Relaxed surfaces of Ti2Cu2GeSi (Pmn21)

Miller indices refer to the conventional cell with roughly a = 3.8 Å, b = 6.2 Å, c = 7.2 Å. A slab's termination, or an adsorbate's site, needn't be the most stable one. Unless it was free, the lattice is the bulk crystal's, which may come from another functional.

A (120) slab (16 Cu, 8 Ge, 8 Si and 16 Ti atoms), relaxed in r2SCAN:
48
Lattice="7.1566 0 0 0 9.7711 0 0 0 23.2582" pbc="T T F"
Ge 4.454 2.399 7.287
Si 6.28 7.296 7.366
Ti 5.743 4.756 7.673
Ti 4.973 9.616 7.698
Cu 4.003 6.843 7.935
Cu 6.747 1.863 7.964
Cu 3.168 4.306 8.084
Cu 0.423 9.135 8.149
Ge 0.882 3.801 8.437
Ti 1.273 6.428 8.535
Si 2.699 8.691 8.52
Ti 2.309 1.513 8.581
Si 6.316 0.451 9.797
Ge 4.419 5.325 9.831
Ti 4.882 2.723 9.984
Ti 5.842 7.664 9.962
Cu 6.733 4.787 10.298
Cu 4.013 9.761 10.268
Cu 3.114 7.219 10.485
Cu 0.461 2.256 10.557
Ti 2.255 4.313 10.925
Ti 1.313 9.255 10.869
Si 2.724 1.758 11.108
Ge 0.855 6.645 11.082
Si 6.302 3.366 12.15
Ge 4.434 8.251 12.176
Ti 5.834 0.811 12.333
Ti 4.891 5.641 12.389
Cu 4.039 2.868 12.701
Cu 6.692 7.676 12.773
Cu 3.155 0.338 12.96
Cu 0.434 5.135 12.99
Ti 1.303 2.401 13.274
Ti 2.263 7.231 13.296
Ge 0.84 9.571 13.427
Si 2.737 4.673 13.461
Ti 5.888 3.611 14.677
Si 6.277 6.205 14.738
Ti 4.852 8.468 14.723
Ge 4.46 1.324 14.822
Cu 4.001 5.76 15.109
Cu 6.747 0.818 15.175
Cu 3.169 3.262 15.294
Cu 0.425 8.052 15.324
Ti 2.164 0.368 15.585
Ti 1.395 5.279 15.56
Si 2.701 7.6 15.892
Ge 0.876 2.725 15.971

A (120) slab with H added as an adsorbate (16 Cu, 8 Ge, 1 H, 8 Si and 16 Ti atoms), relaxed in r2SCAN with the first 24 atoms held:
49
Lattice="7.1566 0 0 0 9.7711 0 0 0 23.2582" pbc="T T F"
Ge 4.454 2.399 6.037
Si 6.28 7.296 6.116
Ti 5.743 4.756 6.423
Ti 4.973 9.616 6.448
Cu 6.747 1.863 6.714
Cu 4.003 6.843 6.685
Cu 3.168 4.306 6.834
Cu 0.423 9.135 6.899
Ge 0.882 3.801 7.187
Ti 2.309 1.513 7.331
Ti 1.273 6.428 7.285
Si 2.699 8.691 7.27
Si 6.316 0.451 8.547
Ge 4.419 5.325 8.581
Ti 4.882 2.723 8.734
Ti 5.842 7.664 8.712
Cu 6.733 4.787 9.048
Cu 4.013 9.761 9.018
Cu 3.114 7.219 9.235
Cu 0.461 2.256 9.307
Ti 1.313 9.255 9.619
Ti 2.255 4.313 9.675
Ge 0.855 6.645 9.832
Si 2.724 1.758 9.858
Si 6.3 3.361 10.895
Ge 4.435 8.242 10.934
Ti 5.841 0.805 11.091
Ti 4.887 5.636 11.141
Cu 4.038 2.874 11.441
Cu 6.689 7.677 11.535
Cu 3.158 0.326 11.696
Cu 0.433 5.127 11.726
Ti 1.294 2.391 12.042
Ti 2.24 7.242 12.072
Si 2.73 4.674 12.209
Ge 0.857 9.565 12.167
Ti 5.902 3.597 13.422
Ge 4.464 1.347 13.528
Si 6.269 6.177 13.464
Ti 4.827 8.467 13.493
Cu 3.993 5.756 13.859
Cu 6.741 0.809 13.966
Cu 3.169 3.263 14.043
Cu 0.411 8.019 14.103
Ti 2.224 0.344 14.303
Ti 1.379 5.245 14.305
Ge 0.89 2.706 14.743
Si 2.705 7.581 14.67
H 6.376 9.063 14.694

A (120) slab with H added as an adsorbate (16 Cu, 8 Ge, 1 H, 8 Si and 16 Ti atoms), relaxed in r2SCAN with the first 24 atoms held:
49
Lattice="7.1566 0 0 0 9.7711 0 0 0 23.2582" pbc="T T F"
Ge 4.454 2.399 6.037
Si 6.28 7.296 6.116
Ti 5.743 4.756 6.423
Ti 4.973 9.616 6.448
Cu 6.747 1.863 6.714
Cu 4.003 6.843 6.685
Cu 3.168 4.306 6.834
Cu 0.423 9.135 6.899
Ge 0.882 3.801 7.187
Ti 2.309 1.513 7.331
Ti 1.273 6.428 7.285
Si 2.699 8.691 7.27
Si 6.316 0.451 8.547
Ge 4.419 5.325 8.581
Ti 4.882 2.723 8.734
Ti 5.842 7.664 8.712
Cu 6.733 4.787 9.048
Cu 4.013 9.761 9.018
Cu 3.114 7.219 9.235
Cu 0.461 2.256 9.307
Ti 1.313 9.255 9.619
Ti 2.255 4.313 9.675
Ge 0.855 6.645 9.832
Si 2.724 1.758 9.858
Si 6.298 3.364 10.898
Ge 4.434 8.249 10.918
Ti 5.84 0.805 11.102
Ti 4.888 5.639 11.144
Cu 4.037 2.862 11.455
Cu 6.687 7.676 11.54
Cu 3.159 0.335 11.704
Cu 0.43 5.137 11.737
Ti 1.291 2.392 12.039
Ti 2.261 7.245 12.069
Ge 0.86 9.563 12.146
Si 2.731 4.67 12.206
Ti 5.89 3.599 13.422
Si 6.264 6.198 13.489
Ti 4.785 8.439 13.454
Ge 4.448 1.309 13.575
Cu 6.743 0.847 13.941
Cu 3.999 5.734 13.86
Cu 3.174 3.254 14.041
Cu 0.434 8.013 14.119
Ti 2.146 0.316 14.32
Ti 1.39 5.277 14.304
Ge 0.89 2.755 14.711
Si 2.722 7.56 14.668
H 0.219 9.448 14.99
